Relaxed structures: Rh(001) on SnO2(100) (rutile structure)

The metal film is strained to fit the substrate, and the learned potential PET-MAD placed it. DFT then relaxed the substrate's upper half and the film's two nearest planes, with the rest of the film rigid.

The substrate's slab alone (48 O and 24 Sn atoms), relaxed in r2SCAN+rVV10:
72
Lattice="-9.4919 0 0 0 -9.5923 0 0 0 27.4458" pbc="T T F"
O -8.82 -7.993 5.5
O -4.074 -7.993 5.5
O -8.82 -4.796 5.5
O -4.074 -4.796 5.5
O -8.82 -1.598 5.5
O -4.074 -1.598 5.5
Sn -9.429 -6.394 6.531
Sn -4.683 -6.394 6.531
Sn -9.429 -3.197 6.531
Sn -4.683 -3.197 6.531
Sn -9.429 0 6.531
Sn -4.683 0 6.531
O -5.791 -7.993 7.392
O -1.045 -7.993 7.392
O -5.791 -4.796 7.392
O -1.045 -4.796 7.392
O -5.791 -1.599 7.392
O -1.045 -1.599 7.392
O -8.089 -6.395 8.046
O -3.343 -6.395 8.046
O -8.089 -3.197 8.046
O -3.343 -3.197 8.046
O -8.089 0 8.046
O -3.343 0 8.046
Sn -7.12 -7.994 8.936
Sn -2.374 -7.994 8.936
Sn -7.12 -4.796 8.936
Sn -2.374 -4.796 8.936
Sn -7.12 -1.599 8.936
Sn -2.374 -1.599 8.936
O -6.197 -6.395 9.857
O -1.451 -6.395 9.857
O -6.197 -3.197 9.857
O -1.451 -3.197 9.857
O -6.197 0 9.857
O -1.451 0 9.857
O -8.57 -7.994 10.386
O -3.824 -7.994 10.386
O -8.57 -4.796 10.386
O -3.824 -4.796 10.386
O -8.57 -1.599 10.386
O -3.824 -1.599 10.386
Sn -4.747 -6.395 11.308
Sn -0.001 -6.395 11.308
Sn -4.747 -3.197 11.308
Sn -0.001 -3.197 11.308
Sn -4.747 0 11.308
Sn -0.001 0 11.308
O -5.716 -7.994 12.197
O -0.97 -7.994 12.197
O -5.716 -4.796 12.197
O -0.97 -4.796 12.197
O -5.716 -1.599 12.197
O -0.97 -1.599 12.197
O -8.164 -6.395 12.85
O -3.418 -6.395 12.85
O -8.164 -3.197 12.85
O -3.418 -3.197 12.85
O -8.164 0 12.85
O -3.418 0 12.85
Sn -7.056 -7.994 13.711
Sn -2.31 -7.994 13.711
Sn -7.056 -4.796 13.711
Sn -2.31 -4.796 13.711
Sn -7.056 -1.599 13.711
Sn -2.31 -1.599 13.711
O -6.449 -6.395 14.743
O -1.703 -6.395 14.743
O -6.449 -3.198 14.743
O -1.703 -3.198 14.743
O -6.449 0 14.743
O -1.703 0 14.743

The strained film alone (52 Rh atoms), relaxed in r2SCAN+rVV10:
52
Lattice="-9.4919 0 0 0 -9.5923 0 0 0 27.4458" pbc="T T F"
Rh -7.637 -9.04 17.047
Rh -3.987 -8.302 17.047
Rh -0.336 -7.564 17.047
Rh -6.177 -6.826 17.047
Rh -2.526 -6.089 17.047
Rh -8.368 -5.351 17.047
Rh -4.717 -4.613 17.047
Rh -1.066 -3.875 17.047
Rh -6.907 -3.137 17.047
Rh -3.257 -2.399 17.047
Rh -9.098 -1.661 17.047
Rh -5.447 -0.923 17.047
Rh -1.796 -0.186 17.047
Rh -9.465 -9.409 18.904
Rh -5.814 -8.671 18.904
Rh -2.163 -7.933 18.904
Rh -8.005 -7.196 18.904
Rh -4.354 -6.458 18.904
Rh -0.703 -5.72 18.904
Rh -6.544 -4.982 18.904
Rh -2.894 -4.244 18.904
Rh -8.735 -3.506 18.904
Rh -5.084 -2.768 18.904
Rh -1.433 -2.031 18.904
Rh -7.274 -1.293 18.904
Rh -3.624 -0.555 18.904
Rh -7.64 -9.04 20.822
Rh -3.989 -8.302 20.822
Rh -0.339 -7.564 20.822
Rh -6.18 -6.826 20.822
Rh -2.529 -6.088 20.822
Rh -8.37 -5.35 20.822
Rh -4.719 -4.612 20.822
Rh -1.069 -3.874 20.822
Rh -6.91 -3.137 20.822
Rh -3.259 -2.399 20.822
Rh -9.1 -1.661 20.822
Rh -5.45 -0.923 20.822
Rh -1.799 -0.185 20.822
Rh -9.465 -9.409 22.716
Rh -5.815 -8.671 22.716
Rh -2.164 -7.933 22.716
Rh -8.005 -7.195 22.716
Rh -4.354 -6.457 22.716
Rh -0.704 -5.719 22.716
Rh -6.545 -4.981 22.716
Rh -2.894 -4.243 22.716
Rh -8.735 -3.505 22.716
Rh -5.085 -2.768 22.716
Rh -1.434 -2.03 22.716
Rh -7.275 -1.292 22.716
Rh -3.624 -0.554 22.716
